Relaxed crystal structures

Th3Co2Tl2 (Cmmm), relaxed in r2SCAN:
{"group": "Cmmm", "cell": {"a": 3.848, "b": 23.801, "c": 3.659}, "sites": [["Th", "2a", 0, 0, 0], ["Th", "4i", 0, 0.1844, 0], ["Co", "4j", 0, 0.2915, 0.5], ["Tl", "4j", 0, 0.4097, 0.5]]}

Co3Ga2B2 (Cmmm), relaxed in r2SCAN:
{"group": "Cmmm", "cell": {"a": 2.996, "b": 16.562, "c": 2.766}, "sites": [["Co", "2a", 0, 0, 0], ["Co", "4i", 0, 0.183, 0], ["Ga", "4j", 0, 0.4166, 0.5], ["B", "4j", 0, 0.2781, 0.5]]}
